Relaxed point defects in SrZn2P2 (P-3m1)

Each is one defect in a periodic cell, named by the atoms that it adds and removes. Nearby atoms may have rearranged, and its site needn't be the most stable one. Unless it was free, the lattice is the bulk crystal's, which may come from another functional.

Zn in place of one P atom (P19Sr10Zn21, charge -3), loosely relaxed in r2SCAN:
50
Lattice="-6.12 -3.5334 -7.1024 -10.1999 3.5334 0 4.08 7.0667 -7.1024" pbc="T T T"
P -12.242 4.743 -12.255
P -4.069 4.736 -12.298
P -8.149 4.724 -12.219
Zn -4.076 2.422 -11.563
Zn -10.173 5.938 -11.569
Zn -6.068 5.867 -11.57
Zn -6.129 1.135 -9.723
Zn -10.18 1.179 -9.742
Zn -12.272 4.688 -9.722
Zn -8.205 4.703 -9.73
Zn -6.094 8.272 -9.733
Zn -4.023 4.749 -9.615
Zn -0.11 4.723 -9.617
P -12.249 2.332 -9.075
P -4.123 2.29 -9.084
P -8.146 2.35 -9.071
P -10.223 5.809 -9.078
P -6.198 5.911 -9.089
P 2.098 5.883 -9.102
Zn -2.049 5.871 -8.891
Sr -6.078 3.571 -7.152
Sr -6.112 -3.514 -7.108
Sr -12.217 -0.068 -7.146
Sr -8.132 -0.015 -7.109
Sr -4.098 -0.019 -7.107
Sr -10.198 3.521 -7.121
Sr -2.056 3.534 -7.149
Sr 0.005 7.049 -7.149
Sr -8.206 7.108 -7.149
Sr -4.072 7.071 -7.141
P -6.103 1.205 -5.261
P -14.235 1.167 -5.225
P -10.161 1.176 -5.174
P -2.033 1.164 -5.152
P -8.154 4.742 -5.175
P -4.084 4.727 -5.121
P 0.009 4.722 -5.117
Zn -12.235 2.305 -4.489
Zn -4.115 2.345 -4.487
Zn -8.083 2.352 -4.502
Zn -0.002 2.37 -4.493
Zn -6.109 5.923 -4.489
Zn -2.028 5.905 -4.519
Zn -6.07 -1.157 -4.263
Zn -2.041 1.156 -2.638
Zn -8.189 4.713 -2.635
Zn -6.113 1.061 -2.525
P -0.012 2.337 -1.982
P -8.148 2.401 -2.019
P -4.037 2.384 -2.006

Zn in place of one P atom (P19Sr10Zn21, charge +2, atomic moments summing to 0.5 μB), relaxed in r2SCAN:
50
Lattice="-6.12 -3.5334 -7.1024 -10.1999 3.5334 0 4.08 7.0667 -7.1024" pbc="T T T"
P -8.14 4.728 -12.242
P -4.058 4.737 -12.175
Zn -4.068 2.316 -11.567
Zn -10.201 5.84 -11.582
Zn -6.121 5.936 -11.571
Zn 0.254 4.528 -9.812
Zn -6.117 8.23 -9.752
Zn -6.163 1.131 -9.745
Zn -10.2 1.219 -9.724
Zn -4.23 4.544 -9.729
Zn -12.253 4.68 -9.734
Zn -8.119 4.682 -9.743
Zn -2.101 5.911 -9.306
P -12.241 2.346 -9.051
P -4.105 2.286 -9.062
P -8.15 2.364 -9.064
P -10.199 5.863 -9.066
P -6.099 5.893 -9.057
P 2.017 5.883 -9.058
P -6.138 -1.205 -9.044
Sr -12.241 0.004 -7.102
Sr -8.172 0.05 -7.134
Sr -4.049 0.006 -7.135
Sr -10.191 3.536 -7.095
Sr -6.111 3.539 -7.081
Sr -2.054 3.472 -7.057
Sr -8.171 7.055 -7.074
Sr 0.041 7.116 -7.052
Sr -6.118 10.566 -7.123
Sr -4.119 7.093 -7.041
P 0.003 4.731 -5.156
P -14.307 1.205 -5.077
P -10.21 1.201 -5.137
P -6.104 1.186 -5.082
P -2.025 1.192 -5.139
P -8.148 4.713 -5.123
P -4.063 4.727 -5.138
P -6.12 8.241 -5.134
Zn -6.119 -1.138 -4.797
Zn -12.206 2.404 -4.484
Zn -8.175 2.369 -4.463
Zn -4.027 2.385 -4.459
Zn 0.023 2.359 -4.457
Zn -2.024 5.896 -4.468
Zn -6.111 5.881 -4.447
Zn -2.05 1.182 -2.645
Zn -6.089 1.354 -2.625
Zn -8.173 4.72 -2.628
P -8.186 2.342 -1.959
P -4.057 2.398 -1.956

Zn in place of one P atom (P19Sr10Zn21, charge -2, atomic moments summing to 0.4 μB), loosely relaxed in r2SCAN:
50
Lattice="-6.12 -3.5334 -7.1024 -10.1999 3.5334 0 4.08 7.0667 -7.1024" pbc="T T T"
P -8.142 4.717 -12.24
P -4.047 4.731 -12.245
Zn -4.068 2.401 -11.561
Zn -10.177 5.916 -11.575
Zn -6.073 5.864 -11.558
Zn -6.145 1.134 -9.728
Zn -10.177 1.188 -9.74
Zn -12.27 4.685 -9.732
Zn -8.21 4.694 -9.726
Zn -0.078 4.714 -9.669
Zn -6.1 8.265 -9.723
Zn -4.086 4.707 -9.585
P -12.244 2.337 -9.076
P -4.134 2.275 -9.079
P -8.148 2.35 -9.06
P -10.222 5.819 -9.089
P -6.209 5.894 -9.08
P 2.086 5.886 -9.096
Zn -2.07 5.878 -9.043
Sr -2.06 3.536 -7.164
Sr -4.075 7.063 -7.151
Sr 0.009 7.056 -7.16
Sr -12.21 -0.037 -7.13
Sr -8.139 -0.009 -7.1
Sr -4.084 -0.015 -7.116
Sr -10.195 3.519 -7.115
Sr -6.089 3.555 -7.12
Sr -8.2 7.09 -7.139
P -14.233 1.171 -5.206
P -10.166 1.171 -5.152
P -6.09 1.191 -5.179
P -2.031 1.176 -5.158
P -8.15 4.729 -5.162
P -6.117 8.266 -5.161
P -4.067 4.727 -5.134
P 0.009 4.725 -5.137
Zn -6.036 -1.17 -4.455
Zn -12.22 2.329 -4.476
Zn -8.103 2.345 -4.468
Zn -4.084 2.359 -4.465
Zn 0.004 2.368 -4.49
Zn -6.103 5.912 -4.489
Zn -2.018 5.906 -4.497
Zn -2.045 1.166 -2.639
Zn -8.194 4.73 -2.631
Zn -6.12 1.139 -2.487
P -0.021 2.342 -1.977
P -8.163 2.42 -1.989
P -4.036 2.399 -1.981
Sr -0.001 0.017 -0.017

One interstitial Zn atom (P38Sr19Zn39, charge +2), relaxed in r2SCAN:
96
Lattice="10.1999 -3.5334 -7.1024 -2.04 10.6001 -7.1024 12.2399 0 7.1024" pbc="T T T"
Zn 10.317 5.817 -11.637
Zn 8.154 7.062 -10.665
Zn 12.271 4.702 -9.771
Zn 8.153 4.568 -9.674
Zn 6.007 8.32 -9.67
P 12.23 2.362 -9.073
P 6.155 5.901 -9.094
P 10.169 5.908 -9.098
P 14.271 5.885 -9.065
P 8.159 2.305 -9.036
Sr 8.157 -0.012 -7.103
Sr 12.245 0.012 -7.128
Sr 6.114 3.521 -7.077
Sr 10.204 3.546 -7.101
Sr 14.267 3.52 -7.126
Sr 4.085 7.051 -7.099
Sr 12.253 7.071 -7.082
Sr 16.305 7.06 -7.121
Sr 8.163 7.07 -7.041
P 10.203 1.231 -5.169
P 16.271 4.681 -5.171
P 2.078 8.228 -5.173
P 8.193 -2.378 -5.107
P 12.202 -2.365 -5.11
P 6.13 1.171 -5.132
P 14.275 1.169 -5.147
P 4.081 4.705 -5.145
P 8.158 4.714 -5.141
P 12.237 4.714 -5.148
P 20.395 4.743 -5.115
P 6.121 8.248 -5.145
P 10.207 8.248 -5.141
P 14.29 8.246 -5.137
Zn 10.205 -1.029 -4.524
Zn 4.075 2.348 -4.46
Zn 16.322 2.324 -4.463
Zn 8.145 2.372 -4.461
Zn 12.266 2.367 -4.466
Zn 18.231 5.804 -4.537
Zn 2.043 5.864 -4.472
Zn 6.117 5.883 -4.457
Zn 10.202 5.887 -4.455
Zn 14.255 5.896 -4.468
Zn 4.106 9.435 -4.469
Zn 8.166 9.427 -4.464
Zn 6.092 -1.166 -4.433
Zn 14.315 -1.157 -4.441
Zn 20.394 2.311 -4.446
Zn 10.21 1.221 -2.657
Zn 16.287 4.691 -2.659
Zn 16.339 -2.367 -2.628
Zn 12.36 -2.278 -2.565
Zn 2.045 1.182 -2.642
Zn 6.118 1.207 -2.632
Zn 14.283 1.203 -2.641
Zn 18.34 1.166 -2.635
Zn 0.016 4.699 -2.643
Zn 4.082 4.714 -2.643
Zn 8.171 4.709 -2.628
Zn 12.238 4.706 -2.638
Zn 6.121 8.236 -2.641
Zn 10.196 8.245 -2.639
Zn 14.257 8.235 -2.634
P 10.203 -1.207 -1.985
P 18.361 -1.182 -1.951
P 8.168 2.343 -1.959
P 12.244 2.347 -1.961
P 0.002 2.353 -1.962
P 4.079 2.36 -1.956
P 16.329 2.363 -1.957
P 6.123 5.88 -1.963
P 10.207 5.886 -1.957
P 14.288 5.884 -1.963
P 8.153 9.419 -1.96
P 12.24 9.419 -1.956
P 6.083 -1.158 -1.93
P 14.324 -1.152 -1.932
Sr 4.076 0.018 -0.003
Sr 8.156 0.016 0.022
Sr 12.251 0.016 0.027
Sr 16.331 0.012 0.023
Sr 6.122 3.536 -0.005
Sr 10.2 3.533 0
Sr 14.281 3.53 0.006
Sr 8.148 7.049 -0.027
Sr 12.245 7.052 -0.022
P 6.114 1.184 1.966
P 10.196 1.183 1.957
P 14.276 1.184 1.963
P 8.16 4.718 1.961
P 12.234 4.724 1.957
Zn 14.279 -1.169 2.642
Zn 8.166 2.357 2.644
Zn 12.232 2.358 2.63
Zn 10.196 1.178 4.457
Sr 12.236 -0.002 7.04

One Zn vacancy (P38Sr19Zn37, charge -2), relaxed in r2SCAN:
94
Lattice="10.1999 -3.5334 -7.1024 -2.04 10.6001 -7.1024 12.2399 0 7.1024" pbc="T T T"
Zn 10.253 5.902 -11.594
Zn 6.259 8.321 -9.874
Zn 10.207 1.165 -9.717
Zn 8.167 4.71 -9.727
Zn 12.218 4.708 -9.741
P 12.238 2.34 -9.052
P 6.133 5.889 -9.071
P 10.195 5.899 -9.078
P 14.265 5.881 -9.06
P 8.171 2.333 -9.047
Sr 6.13 3.528 -7.102
Sr 14.258 3.52 -7.091
Sr 10.194 3.555 -7.095
Sr 4.109 7.065 -7.129
Sr 8.157 7.089 -7.126
Sr 12.206 7.086 -7.128
Sr 16.291 7.052 -7.082
Sr 10.197 -3.493 -6.999
Sr 8.199 -0.029 -7.005
Sr 12.196 -0.03 -7.005
P 8.077 -2.401 -5.164
P 12.314 -2.406 -5.166
P 10.194 1.258 -5.161
P 2.068 8.204 -5.151
P 6.118 1.175 -5.132
P 14.266 1.161 -5.132
P 4.084 4.7 -5.143
P 16.286 4.675 -5.136
P 20.397 4.706 -5.13
P 8.136 4.753 -5.139
P 12.236 4.75 -5.144
P 6.113 8.25 -5.129
P 10.18 8.256 -5.127
P 14.227 8.251 -5.143
Zn 6.103 -1.234 -4.49
Zn 14.285 -1.249 -4.485
Zn 4.092 2.34 -4.457
Zn 16.293 2.325 -4.464
Zn 8.195 2.382 -4.49
Zn 12.191 2.381 -4.488
Zn 20.398 2.356 -4.451
Zn 2.056 5.869 -4.466
Zn 6.109 5.9 -4.468
Zn 10.183 5.901 -4.464
Zn 14.266 5.9 -4.475
Zn 18.31 5.906 -4.487
Zn 4.081 9.417 -4.471
Zn 8.151 9.425 -4.46
Zn 12.111 -2.275 -2.768
Zn 10.202 1.028 -2.762
Zn 16.317 -2.343 -2.626
Zn 2.044 1.17 -2.612
Zn 6.125 1.167 -2.625
Zn 14.276 1.171 -2.634
Zn 18.376 1.173 -2.612
Zn 4.074 4.699 -2.616
Zn 8.151 4.693 -2.629
Zn 12.25 4.692 -2.633
Zn 16.347 4.705 -2.628
Zn 6.119 8.249 -2.622
Zn 10.2 8.248 -2.612
Zn 14.293 8.258 -2.625
P 6.142 -1.19 -1.972
P 14.276 -1.179 -1.966
P 8.166 2.344 -1.966
P 12.238 2.345 -1.966
P 16.332 2.346 -1.951
P 10.201 5.88 -1.951
P 14.289 5.885 -1.958
P 10.206 -1.178 -1.863
P 18.369 -1.183 -1.937
P 0.004 2.343 -1.949
P 4.071 2.351 -1.945
P 6.115 5.885 -1.946
P 8.162 9.418 -1.938
P 12.236 9.417 -1.94
Sr 4.107 -0.016 0.008
Sr 8.183 -0.011 -0.022
Sr 12.228 -0.006 -0.018
Sr 16.319 -0.005 0.004
Sr 6.117 3.52 0.004
Sr 10.201 3.507 -0.016
Sr 14.277 3.526 -0.006
Sr 8.159 7.065 0.018
Sr 12.238 7.064 0.01
P 6.164 1.172 1.965
P 10.209 1.179 1.976
P 14.278 1.179 1.966
P 8.158 4.704 1.967
P 12.238 4.705 1.962
Zn 14.253 -1.178 2.644
Zn 8.178 2.345 2.649
Zn 12.242 2.345 2.648
Zn 10.2 1.176 4.502
